Relaxed structures from a DFT study of the Σ73 (661)[1-10] symmetric tilt grain boundary in fcc Al

They can include metastable forms and reference structures, such as a clean host or a free molecule. Learned potentials proposed many of the starting structures, and made any amorphous part.

One form of the boundary (Al166), relaxed in r2SCAN:
166
Lattice="2.8246 0 0 0 24.1338 0 0 0 39.4749" pbc="T T T"
Al 0 16.126 0.021
Al 1.412 2.072 0.196
Al 0 12.157 0.485
Al 1.412 22.227 0.633
Al 0 8.17 0.914
Al 1.412 18.257 1.162
Al 0 4.218 1.387
Al 1.412 14.316 1.667
Al 0 0.259 1.809
Al 1.412 10.332 2.09
Al 0 20.391 2.264
Al 1.412 6.346 2.572
Al 0 16.454 2.85
Al 1.412 2.416 3.009
Al 0 12.508 3.288
Al 1.412 22.567 3.407
Al 0 8.484 3.694
Al 1.412 18.564 4.01
Al 0 4.537 4.232
Al 1.412 14.664 4.505
Al 0 0.613 4.608
Al 1.412 10.68 4.864
Al 0 20.718 5
Al 1.412 6.626 5.433
Al 0 16.767 5.732
Al 1.412 2.739 5.865
Al 0 12.896 6.118
Al 1.412 22.938 6.158
Al 0 8.786 6.406
Al 1.412 18.83 6.934
Al 0 4.799 7.14
Al 0 0.962 7.462
Al 1.412 15.076 7.475
Al 1.412 11.002 7.592
Al 0 21.067 7.632
Al 1.412 6.838 8.367
Al 1.412 3.063 8.865
Al 0 13.107 8.933
Al 0 17.225 8.917
Al 1.412 23.175 8.898
Al 0 9.085 9.021
Al 0 21.152 10.213
Al 0 1.04 10.3
Al 0 5.158 10.317
Al 1.412 11.108 10.335
Al 1.412 15.13 10.369
Al 1.412 18.905 10.867
Al 0 9 11.601
Al 1.412 23.068 11.641
Al 1.412 3.009 11.758
Al 0 13.029 11.772
Al 0 16.866 12.093
Al 1.412 6.763 12.3
Al 0 20.853 12.827
Al 0 0.829 13.115
Al 1.412 10.872 13.076
Al 1.412 14.806 13.369
Al 0 4.7 13.502
Al 1.412 18.693 13.8
Al 0 8.651 14.234
Al 1.412 22.747 14.37
Al 0 12.68 14.626
Al 1.412 2.597 14.729
Al 0 16.604 15.002
Al 1.412 6.497 15.223
Al 0 20.551 15.54
Al 1.412 10.5 15.826
Al 0 0.441 15.946
Al 1.412 14.482 16.224
Al 0 4.387 16.383
Al 1.412 18.413 16.661
Al 0 8.324 16.969
Al 1.412 22.399 17.144
Al 0 12.325 17.424
Al 1.412 2.25 17.566
Al 0 16.285 17.846
Al 1.412 6.19 18.072
Al 0 20.237 18.32
Al 1.412 10.16 18.6
Al 0 0.09 18.748
Al 1.412 14.139 19.038
Al 0 4.059 19.213
Al 1.412 18.1 19.486
Al 0 8.008 19.758
Al 1.412 22.062 19.933
Al 0 11.977 20.223
Al 1.412 1.907 20.371
Al 0 15.963 20.651
Al 1.412 5.877 20.899
Al 0 19.915 21.125
Al 1.412 9.817 21.405
Al 0 23.875 21.547
Al 1.412 13.802 21.827
Al 0 3.743 22.002
Al 1.412 17.788 22.31
Al 0 7.68 22.588
Al 1.412 21.718 22.747
Al 0 11.626 23.025
Al 1.412 1.567 23.145
Al 0 15.65 23.431
Al 1.412 5.569 23.748
Al 0 19.597 23.97
Al 1.412 9.47 24.242
Al 0 23.521 24.345
Al 1.412 13.453 24.601
Al 0 3.416 24.737
Al 1.412 17.507 25.171
Al 0 7.367 25.469
Al 1.412 21.395 25.602
Al 1.412 1.195 25.895
Al 0 11.237 25.856
Al 0 15.348 26.144
Al 1.412 5.304 26.671
Al 0 19.334 26.878
Al 1.412 9.058 27.213
Al 0 23.172 27.199
Al 1.412 13.132 27.33
Al 0 3.067 27.37
Al 1.412 17.296 28.104
Al 1.412 0.959 28.636
Al 1.412 21.071 28.602
Al 0 6.908 28.654
Al 0 11.027 28.671
Al 0 15.049 28.758
Al 0 2.982 29.95
Al 0 23.094 30.038
Al 1.412 9.004 30.106
Al 1.412 13.026 30.073
Al 0 18.975 30.054
Al 1.412 5.229 30.604
Al 0 15.134 31.339
Al 1.412 1.065 31.379
Al 0 11.105 31.509
Al 1.412 21.125 31.496
Al 0 7.268 31.831
Al 1.412 17.371 32.037
Al 0 3.281 32.565
Al 1.412 13.262 32.813
Al 0 23.304 32.853
Al 1.412 9.328 33.106
Al 0 19.434 33.239
Al 1.412 5.441 33.538
Al 0 15.483 33.971
Al 1.412 1.386 34.108
Al 0 11.454 34.363
Al 1.412 21.537 34.466
Al 0 7.53 34.739
Al 1.412 17.636 34.961
Al 0 3.583 35.277
Al 1.412 13.634 35.564
Al 0 23.693 35.683
Al 1.412 9.651 35.962
Al 0 19.746 36.121
Al 1.412 5.721 36.399
Al 0 15.81 36.707
Al 1.412 1.735 36.881
Al 0 11.808 37.162
Al 1.412 21.884 37.304
Al 0 7.848 37.584
Al 1.412 17.944 37.809
Al 0 3.896 38.057
Al 1.412 13.974 38.338
Al 0 24.044 38.486
Al 1.412 9.995 38.775
Al 0 20.075 38.95
Al 1.412 6.033 39.223

One form of the boundary (Al166), relaxed in r2SCAN:
166
Lattice="2.8246 0 0 0 24.1338 0 0 0 39.4746" pbc="T T T"
Al 0 4.219 0.215
Al 1.412 14.316 0.495
Al 0 0.259 0.637
Al 1.412 10.332 0.918
Al 0 20.391 1.092
Al 1.412 6.346 1.4
Al 0 16.454 1.678
Al 1.412 2.416 1.837
Al 0 12.508 2.116
Al 1.412 22.567 2.235
Al 0 8.484 2.522
Al 1.412 18.564 2.839
Al 0 4.537 3.06
Al 1.412 14.664 3.333
Al 0 0.613 3.436
Al 1.412 10.68 3.692
Al 0 20.718 3.828
Al 1.412 6.627 4.261
Al 0 16.767 4.56
Al 1.412 2.739 4.693
Al 0 12.896 4.946
Al 1.412 22.939 4.985
Al 0 8.786 5.234
Al 1.412 18.83 5.762
Al 0 4.8 5.968
Al 0 0.962 6.29
Al 1.412 15.076 6.303
Al 1.412 11.002 6.42
Al 0 21.067 6.46
Al 1.412 6.838 7.195
Al 1.412 3.063 7.692
Al 0 17.226 7.745
Al 1.412 23.175 7.726
Al 0 9.085 7.849
Al 0 13.107 7.761
Al 0 21.152 9.041
Al 0 1.04 9.128
Al 0 5.159 9.144
Al 1.412 11.108 9.163
Al 1.412 15.13 9.197
Al 1.412 18.905 9.695
Al 0 9 10.429
Al 1.412 23.069 10.469
Al 1.412 3.009 10.586
Al 0 13.029 10.6
Al 0 16.866 10.921
Al 1.412 6.763 11.128
Al 0 20.853 11.655
Al 0 0.829 11.943
Al 1.412 10.872 11.904
Al 1.412 14.806 12.197
Al 0 4.7 12.33
Al 1.412 18.693 12.628
Al 0 8.651 13.062
Al 1.412 22.747 13.198
Al 0 12.68 13.453
Al 1.412 2.597 13.557
Al 0 16.604 13.829
Al 1.412 6.497 14.051
Al 0 20.551 14.368
Al 1.412 10.5 14.654
Al 0 0.441 14.773
Al 1.412 14.483 15.052
Al 0 4.387 15.211
Al 1.412 18.413 15.489
Al 0 8.324 15.797
Al 1.412 22.399 15.972
Al 0 12.326 16.252
Al 1.412 2.25 16.394
Al 0 16.285 16.674
Al 1.412 6.19 16.899
Al 0 20.237 17.148
Al 1.412 10.16 17.428
Al 0 0.09 17.576
Al 1.412 14.139 17.865
Al 0 4.059 18.041
Al 1.412 18.1 18.313
Al 0 8.008 18.586
Al 1.412 22.062 18.761
Al 0 11.977 19.051
Al 1.412 1.907 19.198
Al 0 15.963 19.479
Al 1.412 5.877 19.727
Al 0 19.915 19.953
Al 1.412 9.817 20.233
Al 0 23.875 20.375
Al 1.412 13.802 20.655
Al 0 3.743 20.83
Al 1.412 17.788 21.137
Al 0 7.68 21.416
Al 1.412 21.718 21.575
Al 0 11.626 21.853
Al 1.412 1.567 21.973
Al 0 15.65 22.259
Al 1.412 5.569 22.576
Al 0 19.597 22.797
Al 1.412 9.47 23.07
Al 0 23.521 23.173
Al 1.412 13.453 23.429
Al 0 3.416 23.565
Al 1.412 17.507 23.999
Al 0 7.367 24.297
Al 1.412 21.395 24.43
Al 1.412 1.195 24.723
Al 0 11.237 24.684
Al 0 15.347 24.972
Al 1.412 5.304 25.499
Al 0 19.334 25.706
Al 1.412 9.058 26.041
Al 0 23.172 26.027
Al 0 3.067 26.198
Al 1.412 13.132 26.157
Al 1.412 17.295 26.932
Al 1.412 21.071 27.43
Al 1.412 0.959 27.463
Al 0 6.908 27.482
Al 0 11.027 27.499
Al 0 15.048 27.586
Al 0 2.981 28.778
Al 1.412 9.004 28.934
Al 1.412 13.026 28.901
Al 0 18.975 28.882
Al 0 23.094 28.865
Al 1.412 5.228 29.432
Al 1.412 1.065 30.207
Al 0 15.133 30.167
Al 0 11.105 30.337
Al 1.412 21.125 30.323
Al 0 7.267 30.658
Al 1.412 17.371 30.865
Al 0 3.281 31.393
Al 1.412 13.262 31.641
Al 0 23.304 31.68
Al 1.412 9.328 31.934
Al 0 19.434 32.067
Al 1.412 5.44 32.365
Al 0 15.483 32.799
Al 1.412 1.386 32.935
Al 0 11.454 33.191
Al 1.412 21.536 33.294
Al 0 7.53 33.567
Al 1.412 17.636 33.788
Al 0 3.583 34.105
Al 1.412 13.634 34.391
Al 0 23.693 34.511
Al 1.412 9.651 34.789
Al 0 19.746 34.949
Al 1.412 5.721 35.227
Al 0 15.809 35.534
Al 1.412 1.735 35.709
Al 0 11.808 35.99
Al 1.412 21.884 36.131
Al 0 7.848 36.411
Al 1.412 17.944 36.637
Al 0 3.896 36.885
Al 1.412 13.974 37.166
Al 0 24.044 37.313
Al 1.412 9.995 37.603
Al 0 20.075 37.778
Al 1.412 6.033 38.051
Al 0 16.126 38.323
Al 1.412 2.072 38.499
Al 0 12.157 38.788
Al 1.412 22.227 38.936
Al 0 8.17 39.216
Al 1.412 18.257 39.465

One form of the boundary (Al166), relaxed in r2SCAN:
166
Lattice="2.8246 0 0 0 24.1338 0 0 0 39.5054" pbc="T T T"
Al 0.706 2.831 0.024
Al 2.118 13.016 0.224
Al 0.706 23.053 0.475
Al 2.118 8.998 0.768
Al 0.706 19.135 0.93
Al 2.118 4.982 1.206
Al 0.706 15.174 1.369
Al 2.118 1.027 1.678
Al 0.706 11.171 1.904
Al 2.118 21.269 2.138
Al 0.706 7.157 2.37
Al 2.118 17.334 2.556
Al 0.706 3.152 2.831
Al 2.118 13.334 2.999
Al 0.706 23.381 3.351
Al 2.118 9.329 3.533
Al 0.706 19.486 3.779
Al 2.118 5.323 3.981
Al 0.706 15.508 4.155
Al 2.118 1.341 4.552
Al 0.706 11.476 4.686
Al 2.118 21.615 5.02
Al 0.706 7.507 5.146
Al 2.118 17.701 5.379
Al 0.706 3.476 5.596
Al 2.118 13.627 5.743
Al 2.118 9.65 6.343
Al 0.706 23.701 6.269
Al 2.118 5.689 6.732
Al 0.706 19.899 6.682
Al 0.706 15.822 6.899
Al 2.118 1.622 7.502
Al 0.706 11.737 7.532
Al 0.706 7.834 7.955
Al 2.118 22.081 8.074
Al 2.118 18.006 8.165
Al 0.706 3.856 8.266
Al 2.118 13.911 8.419
Al 2.118 9.886 9.228
Al 2.118 6.029 9.506
Al 0.706 20.12 9.539
Al 0.706 0.115 9.551
Al 0.706 16.085 9.611
Al 0.706 11.877 10.502
Al 0.706 4.061 10.866
Al 0.706 8.087 10.901
Al 2.118 14.144 11.011
Al 2.118 18.134 10.966
Al 2.118 22.167 10.993
Al 2.118 1.815 11.508
Al 2.118 6.01 12.284
Al 0.706 16.116 12.345
Al 2.118 10.125 12.371
Al 0.706 20.097 12.412
Al 0.706 23.925 12.743
Al 0.706 3.814 13.498
Al 2.118 13.981 13.58
Al 0.706 7.934 13.761
Al 2.118 18.006 13.787
Al 2.118 21.89 14.035
Al 0.706 11.749 14.295
Al 2.118 1.646 14.461
Al 2.118 5.714 15.04
Al 0.706 15.846 15.062
Al 0.706 19.816 15.332
Al 2.118 9.651 15.456
Al 0.706 23.708 15.679
Al 0.706 3.513 16.224
Al 2.118 13.617 16.202
Al 2.118 17.676 16.59
Al 0.706 7.508 16.654
Al 2.118 21.621 16.933
Al 0.706 11.442 17.167
Al 2.118 1.384 17.354
Al 0.706 15.479 17.78
Al 2.118 5.343 17.852
Al 0.706 19.492 18.165
Al 2.118 9.302 18.306
Al 0.706 23.42 18.573
Al 2.118 13.282 18.906
Al 0.706 3.195 19.039
Al 2.118 17.322 19.358
Al 0.706 7.15 19.488
Al 2.118 21.303 19.777
Al 0.706 11.118 19.976
Al 2.118 1.081 20.227
Al 0.706 15.136 20.521
Al 2.118 4.999 20.683
Al 0.706 19.151 20.958
Al 2.118 8.96 21.121
Al 0.706 23.107 21.431
Al 2.118 12.962 21.657
Al 0.706 2.865 21.891
Al 2.118 16.977 22.123
Al 0.706 6.8 22.309
Al 2.118 20.982 22.583
Al 0.706 10.8 22.751
Al 2.118 0.753 23.104
Al 0.706 14.805 23.286
Al 2.118 4.648 23.532
Al 0.706 18.811 23.733
Al 2.118 8.626 23.908
Al 0.706 22.792 24.305
Al 2.118 12.658 24.439
Al 0.706 2.519 24.773
Al 2.118 16.627 24.899
Al 0.706 6.433 25.132
Al 2.118 20.657 25.348
Al 0.706 10.506 25.496
Al 2.118 0.433 26.021
Al 0.706 14.484 26.096
Al 2.118 4.234 26.435
Al 0.706 18.445 26.484
Al 2.118 8.312 26.652
Al 2.118 12.396 27.285
Al 0.706 22.511 27.255
Al 2.118 16.3 27.707
Al 0.706 2.052 27.827
Al 0.706 6.127 27.918
Al 2.118 20.278 28.018
Al 0.706 10.222 28.172
Al 0.706 14.248 28.981
Al 2.118 4.014 29.292
Al 0.706 18.105 29.259
Al 2.118 24.019 29.304
Al 2.118 8.049 29.363
Al 2.118 12.257 30.255
Al 2.118 20.073 30.619
Al 0.706 1.967 30.745
Al 0.706 6 30.718
Al 2.118 16.047 30.653
Al 0.706 9.989 30.764
Al 0.706 22.318 31.26
Al 0.706 18.123 32.036
Al 2.118 8.018 32.098
Al 0.706 14.009 32.124
Al 2.118 4.037 32.165
Al 2.118 0.209 32.496
Al 0.706 10.153 33.333
Al 2.118 20.32 33.251
Al 0.706 6.128 33.539
Al 2.118 16.2 33.513
Al 0.706 2.244 33.788
Al 2.118 12.385 34.048
Al 0.706 22.487 34.214
Al 2.118 8.288 34.815
Al 0.706 18.42 34.793
Al 2.118 4.317 35.085
Al 0.706 14.483 35.208
Al 2.118 0.426 35.431
Al 0.706 10.517 35.955
Al 2.118 20.621 35.976
Al 0.706 6.458 36.343
Al 2.118 16.626 36.407
Al 0.706 2.512 36.686
Al 2.118 12.692 36.92
Al 0.706 22.75 37.107
Al 2.118 8.655 37.533
Al 0.706 18.791 37.605
Al 2.118 4.642 37.918
Al 0.706 14.832 38.059
Al 2.118 0.713 38.325
Al 0.706 10.851 38.659
Al 2.118 20.939 38.792
Al 0.706 6.811 39.111
Al 2.118 16.984 39.241

One form of the boundary (Al166), relaxed in r2SCAN:
166
Lattice="2.8246 0 0 0 24.1338 0 0 0 39.4952" pbc="T T T"
Al 0.706 1.082 0.168
Al 2.118 11.172 0.449
Al 0.706 21.212 0.706
Al 2.118 7.248 0.891
Al 0.706 17.228 1.161
Al 2.118 3.254 1.308
Al 0.706 13.277 1.653
Al 2.118 23.37 1.847
Al 0.706 9.386 2.102
Al 2.118 19.394 2.335
Al 0.706 5.434 2.492
Al 2.118 15.399 2.795
Al 0.706 1.398 2.915
Al 2.118 11.494 3.33
Al 0.706 21.551 3.51
Al 2.118 7.596 3.721
Al 0.706 17.573 3.954
Al 2.118 3.596 4.059
Al 0.706 13.578 4.541
Al 2.118 23.674 4.664
Al 0.706 9.71 4.985
Al 2.118 19.751 5.146
Al 0.706 5.8 5.292
Al 0.706 1.711 5.609
Al 2.118 15.732 5.552
Al 2.118 11.775 6.262
Al 0.706 21.865 6.368
Al 2.118 7.964 6.627
Al 0.706 17.966 6.732
Al 2.118 3.927 6.772
Al 0.706 13.827 7.488
Al 2.118 23.923 7.571
Al 0.706 10.09 8.037
Al 0.706 6.048 8.088
Al 2.118 20.133 8.06
Al 0.706 2.035 8.212
Al 2.118 16.075 8.195
Al 2.118 4.094 9.494
Al 2.118 8.09 9.494
Al 2.118 12.218 9.494
Al 0.706 18.159 9.494
Al 0.706 22.252 9.494
Al 0.706 2.035 10.776
Al 2.118 16.075 10.793
Al 0.706 6.048 10.901
Al 2.118 20.133 10.928
Al 0.706 10.09 10.951
Al 2.118 23.923 11.418
Al 0.706 13.827 11.501
Al 2.118 3.927 12.217
Al 0.706 17.966 12.256
Al 2.118 7.964 12.361
Al 0.706 21.865 12.62
Al 2.118 11.775 12.726
Al 0.706 1.711 13.379
Al 2.118 15.732 13.436
Al 0.706 5.8 13.696
Al 2.118 19.751 13.842
Al 0.706 9.71 14.003
Al 2.118 23.674 14.325
Al 0.706 13.578 14.448
Al 2.118 3.596 14.929
Al 0.706 17.573 15.034
Al 2.118 7.596 15.267
Al 0.706 21.551 15.478
Al 2.118 11.494 15.659
Al 0.706 1.398 16.073
Al 2.118 15.399 16.193
Al 0.706 5.434 16.496
Al 2.118 19.394 16.654
Al 0.706 9.386 16.887
Al 2.118 23.37 17.141
Al 0.706 13.277 17.336
Al 2.118 3.254 17.681
Al 0.706 17.228 17.827
Al 2.118 7.248 18.097
Al 0.706 21.212 18.283
Al 2.118 11.172 18.539
Al 0.706 1.082 18.821
Al 2.118 15.081 19.006
Al 0.706 5.088 19.285
Al 2.118 19.046 19.451
Al 0.706 9.053 19.73
Al 2.118 23.052 19.915
Al 0.706 12.962 20.197
Al 2.118 2.922 20.453
Al 0.706 16.886 20.639
Al 2.118 6.906 20.909
Al 0.706 20.88 21.055
Al 2.118 10.856 21.4
Al 0.706 0.764 21.595
Al 2.118 14.747 21.849
Al 0.706 4.74 22.082
Al 2.118 18.7 22.24
Al 0.706 8.735 22.543
Al 2.118 22.736 22.663
Al 0.706 12.64 23.077
Al 2.118 2.583 23.258
Al 0.706 16.538 23.469
Al 2.118 6.56 23.701
Al 0.706 20.538 23.807
Al 2.118 10.556 24.288
Al 0.706 0.46 24.411
Al 2.118 14.424 24.733
Al 0.706 4.383 24.894
Al 2.118 18.334 25.04
Al 0.706 8.402 25.3
Al 2.118 22.423 25.357
Al 0.706 12.359 26.01
Al 2.118 2.269 26.116
Al 0.706 16.17 26.375
Al 2.118 6.168 26.48
Al 0.706 20.207 26.519
Al 2.118 10.307 27.235
Al 0.706 0.211 27.318
Al 0.706 4.001 27.808
Al 2.118 14.044 27.785
Al 2.118 18.086 27.835
Al 0.706 8.059 27.943
Al 2.118 22.099 27.959
Al 2.118 1.882 29.242
Al 2.118 5.974 29.242
Al 0.706 11.916 29.242
Al 0.706 16.044 29.242
Al 0.706 20.039 29.242
Al 0.706 8.059 30.541
Al 2.118 22.099 30.524
Al 2.118 18.086 30.648
Al 0.706 4.001 30.676
Al 2.118 14.044 30.699
Al 0.706 0.211 31.165
Al 2.118 10.307 31.248
Al 2.118 6.168 32.004
Al 0.706 20.207 31.964
Al 0.706 16.17 32.109
Al 2.118 2.269 32.368
Al 0.706 12.359 32.474
Al 2.118 22.423 33.127
Al 0.706 8.402 33.184
Al 2.118 18.334 33.444
Al 0.706 4.383 33.59
Al 2.118 14.424 33.751
Al 0.706 0.46 34.072
Al 2.118 10.556 34.195
Al 0.706 20.538 34.677
Al 2.118 6.56 34.782
Al 0.706 16.538 35.015
Al 2.118 2.583 35.226
Al 0.706 12.64 35.406
Al 2.118 22.736 35.821
Al 0.706 8.735 35.94
Al 2.118 18.7 36.244
Al 0.706 4.74 36.401
Al 2.118 14.747 36.634
Al 0.706 0.764 36.889
Al 2.118 10.856 37.083
Al 0.706 20.88 37.428
Al 2.118 6.906 37.575
Al 0.706 16.886 37.845
Al 2.118 2.922 38.03
Al 0.706 12.962 38.287
Al 2.118 23.052 38.568
Al 0.706 9.053 38.753
Al 2.118 19.046 39.032
Al 0.706 5.088 39.199
Al 2.118 15.081 39.478

The cleaved cell (Al166), relaxed in r2SCAN:
166
Lattice="2.8246 0 0 0 24.1338 0 0 0 52.4749" pbc="T T F"
Al 0 20.808 6.822
Al 1.412 10.747 7.03
Al 0 0.693 7.225
Al 1.412 14.74 7.464
Al 0 4.69 7.667
Al 1.412 18.698 7.922
Al 0 8.638 8.127
Al 1.412 22.702 8.307
Al 0 12.615 8.546
Al 1.412 2.55 8.74
Al 0 16.588 8.986
Al 1.412 6.534 9.194
Al 0 20.557 9.562
Al 1.412 10.477 9.783
Al 0 0.392 9.973
Al 1.412 14.436 10.218
Al 0 4.381 10.416
Al 1.412 18.387 10.702
Al 0 8.328 10.918
Al 1.412 22.389 11.132
Al 0 12.297 11.383
Al 1.412 2.23 11.562
Al 0 16.251 11.835
Al 1.412 6.194 12.047
Al 0 20.227 12.356
Al 1.412 10.147 12.596
Al 0 0.072 12.79
Al 1.412 14.107 13.057
Al 0 4.05 13.237
Al 1.412 18.063 13.521
Al 0 7.996 13.748
Al 1.412 22.051 13.968
Al 0 11.957 14.226
Al 1.412 1.9 14.395
Al 0 15.934 14.681
Al 1.412 5.876 14.92
Al 0 19.888 15.177
Al 1.412 9.797 15.432
Al 0 23.857 15.604
Al 1.412 13.78 15.87
Al 0 3.738 16.042
Al 1.412 17.766 16.363
Al 0 7.673 16.619
Al 1.412 21.701 16.796
Al 0 11.611 17.048
Al 1.412 1.56 17.179
Al 0 15.63 17.47
Al 1.412 5.566 17.774
Al 0 19.583 18.023
Al 1.412 9.46 18.28
Al 0 23.504 18.398
Al 1.412 13.433 18.645
Al 0 3.417 18.778
Al 1.412 17.492 19.229
Al 0 7.36 19.509
Al 1.412 21.383 19.666
Al 1.412 1.184 19.941
Al 0 11.21 19.903
Al 0 15.328 20.188
Al 1.412 5.299 20.71
Al 0 19.315 20.948
Al 1.412 9.029 21.276
Al 0 23.158 21.264
Al 0 3.07 21.416
Al 1.412 13.113 21.377
Al 1.412 17.284 22.171
Al 1.412 0.958 22.689
Al 0 6.874 22.694
Al 0 11.001 22.72
Al 1.412 21.065 22.658
Al 0 15.041 22.805
Al 0 2.993 24.002
Al 1.412 13.016 24.121
Al 0 18.959 24.099
Al 0 23.085 24.092
Al 1.412 8.985 24.15
Al 1.412 5.232 24.652
Al 1.412 1.058 25.431
Al 0 15.143 25.387
Al 0 11.086 25.549
Al 1.412 21.119 25.536
Al 0 7.26 25.887
Al 1.412 17.377 26.082
Al 0 3.28 26.623
Al 1.412 13.258 26.862
Al 0 23.295 26.911
Al 1.412 9.325 27.159
Al 0 19.435 27.287
Al 1.412 5.434 27.597
Al 0 15.487 28.021
Al 1.412 1.378 28.169
Al 0 11.444 28.414
Al 1.412 21.534 28.524
Al 0 7.521 28.797
Al 1.412 17.638 29.01
Al 0 3.57 29.35
Al 1.412 13.626 29.618
Al 0 23.677 29.75
Al 1.412 9.633 30.017
Al 0 19.737 30.182
Al 1.412 5.706 30.465
Al 0 15.802 30.761
Al 1.412 1.708 30.955
Al 0 11.787 31.213
Al 1.412 21.87 31.373
Al 0 7.826 31.649
Al 1.412 17.937 31.875
Al 0 3.866 32.137
Al 1.412 13.952 32.4
Al 0 24.011 32.575
Al 1.412 9.97 32.843
Al 0 20.064 33.043
Al 1.412 6.009 33.31
Al 0 16.111 33.563
Al 1.412 2.031 33.769
Al 0 12.123 34.032
Al 1.412 22.206 34.222
Al 0 8.155 34.485
Al 1.412 18.254 34.722
Al 0 4.183 34.961
Al 1.412 14.281 35.217
Al 0 0.212 35.418
Al 1.412 10.301 35.671
Al 0 20.394 35.88
Al 1.412 6.331 36.126
Al 0 16.43 36.368
Al 1.412 2.361 36.582
Al 0 12.452 36.832
Al 1.412 22.523 37.05
Al 0 8.478 37.302
Al 1.412 18.571 37.54
Al 0 4.504 37.777
Al 1.412 14.608 38.028
Al 0 0.543 38.243
Al 1.412 10.637 38.49
Al 0 20.704 38.72
Al 1.412 6.644 38.951
Al 0 16.752 39.192
Al 1.412 2.687 39.403
Al 0 12.783 39.657
Al 1.412 22.852 39.871
Al 0 8.809 40.113
Al 1.412 18.897 40.402
Al 0 4.835 40.631
Al 1.412 14.936 40.868
Al 0 0.87 41.081
Al 1.412 10.964 41.328
Al 0 21.031 41.545
Al 1.412 6.976 41.772
Al 0 17.082 42.02
Al 1.412 3.013 42.232
Al 0 13.102 42.477
Al 1.412 23.182 42.679
Al 0 9.137 42.914
Al 1.412 19.237 43.258
Al 0 5.177 43.474
Al 1.412 15.256 43.691
Al 0 1.187 43.914
Al 1.412 11.284 44.156
Al 0 21.336 44.336
Al 1.412 7.278 44.559
Al 0 17.385 44.773
Al 1.412 3.318 44.978
Al 0 13.416 45.228
Al 1.412 23.449 45.43
Al 0 9.398 45.653

The cleaved cell (Al166), relaxed in r2SCAN:
166
Lattice="2.8246 0 0 0 24.1338 0 0 0 52.4749" pbc="T T F"
Al 0 21.24 6.374
Al 1.412 11.102 6.593
Al 1.412 15.105 7.021
Al 0 5.001 7.273
Al 1.412 19.093 7.464
Al 0 8.99 7.696
Al 1.412 23.094 7.902
Al 0 12.981 8.095
Al 1.412 2.891 8.376
Al 0 16.97 8.529
Al 1.412 6.888 8.767
Al 0 20.927 9.115
Al 1.412 10.846 9.344
Al 0 0.772 9.431
Al 1.412 14.807 9.773
Al 0 4.743 10.021
Al 1.412 18.763 10.239
Al 0 8.689 10.483
Al 1.412 22.768 10.695
Al 0 12.666 10.932
Al 1.412 2.571 11.153
Al 0 16.62 11.378
Al 1.412 6.553 11.624
Al 0 20.594 11.894
Al 1.412 10.515 12.143
Al 0 0.439 12.312
Al 1.412 14.475 12.604
Al 0 4.397 12.826
Al 1.412 18.431 13.054
Al 0 8.358 13.312
Al 1.412 22.423 13.519
Al 0 12.327 13.779
Al 1.412 2.242 13.98
Al 0 16.293 14.233
Al 1.412 6.219 14.475
Al 0 20.261 14.703
Al 1.412 10.176 14.965
Al 0 0.091 15.168
Al 1.412 14.147 15.427
Al 0 4.077 15.634
Al 1.412 18.117 15.882
Al 0 8.042 16.154
Al 1.412 22.069 16.345
Al 0 11.988 16.601
Al 1.412 1.926 16.783
Al 0 15.974 17.046
Al 1.412 5.907 17.301
Al 0 19.927 17.531
Al 1.412 9.84 17.8
Al 0 23.884 17.965
Al 1.412 13.811 18.227
Al 0 3.766 18.425
Al 1.412 17.798 18.715
Al 0 7.704 19.004
Al 1.412 21.726 19.173
Al 0 11.638 19.439
Al 1.412 1.584 19.568
Al 0 15.662 19.842
Al 1.412 5.595 20.175
Al 0 19.61 20.393
Al 1.412 9.49 20.666
Al 0 23.536 20.777
Al 1.412 13.468 21.019
Al 0 3.441 21.166
Al 1.412 17.525 21.596
Al 0 7.391 21.897
Al 1.412 21.409 22.035
Al 1.412 1.221 22.324
Al 0 11.253 22.275
Al 0 15.369 22.556
Al 1.412 5.328 23.093
Al 0 19.35 23.296
Al 1.412 9.077 23.635
Al 0 23.18 23.627
Al 1.412 13.156 23.749
Al 0 3.102 23.804
Al 1.412 17.323 24.528
Al 1.412 21.079 25.028
Al 1.412 0.968 25.065
Al 0 6.911 25.063
Al 0 11.035 25.087
Al 0 15.08 25.18
Al 0 3.001 26.383
Al 1.412 9.014 26.527
Al 1.412 13.038 26.494
Al 0 18.97 26.493
Al 0 23.092 26.463
Al 1.412 5.246 27.032
Al 1.412 1.073 27.809
Al 0 15.15 27.762
Al 0 11.106 27.925
Al 1.412 21.129 27.923
Al 0 7.278 28.256
Al 1.412 17.383 28.467
Al 0 3.289 29.003
Al 1.412 13.272 29.241
Al 0 23.302 29.275
Al 1.412 9.334 29.526
Al 0 19.443 29.662
Al 1.412 5.449 29.962
Al 0 15.487 30.396
Al 1.412 1.386 30.539
Al 0 11.45 30.78
Al 1.412 21.537 30.889
Al 0 7.531 31.159
Al 1.412 17.637 31.387
Al 0 3.579 31.715
Al 1.412 13.626 31.997
Al 0 23.685 32.114
Al 1.412 9.643 32.387
Al 0 19.742 32.551
Al 1.412 5.717 32.84
Al 0 15.806 33.138
Al 1.412 1.72 33.322
Al 0 11.792 33.601
Al 1.412 21.877 33.747
Al 0 7.839 34.03
Al 1.412 17.95 34.253
Al 0 3.881 34.513
Al 1.412 13.965 34.789
Al 0 24.026 34.945
Al 1.412 9.978 35.23
Al 0 20.079 35.405
Al 1.412 6.019 35.675
Al 0 16.125 35.931
Al 1.412 2.041 36.128
Al 0 12.133 36.396
Al 1.412 22.214 36.589
Al 0 8.154 36.855
Al 1.412 18.267 37.08
Al 0 4.193 37.318
Al 1.412 14.293 37.592
Al 0 0.225 37.775
Al 1.412 10.312 38.051
Al 0 20.39 38.25
Al 1.412 6.325 38.496
Al 0 16.442 38.742
Al 1.412 2.382 38.947
Al 0 12.47 39.219
Al 1.412 22.532 39.414
Al 0 8.482 39.671
Al 1.412 18.583 39.935
Al 0 4.516 40.175
Al 1.412 14.624 40.428
Al 0 0.552 40.583
Al 1.412 10.641 40.883
Al 0 20.715 41.083
Al 1.412 6.642 41.332
Al 0 16.775 41.567
Al 1.412 2.708 41.785
Al 0 12.786 42.029
Al 1.412 22.852 42.23
Al 0 8.813 42.466
Al 1.412 18.944 42.802
Al 0 4.84 43.056
Al 1.412 14.945 43.245
Al 0 0.859 43.369
Al 1.412 10.959 43.707
Al 0 21.038 43.909
Al 1.412 6.959 44.113
Al 0 17.081 44.31
Al 1.412 3.012 44.575
Al 0 13.096 44.767
Al 1.412 23.123 45.024
Al 0 9.075 45.206
Al 0 1.143 46.101
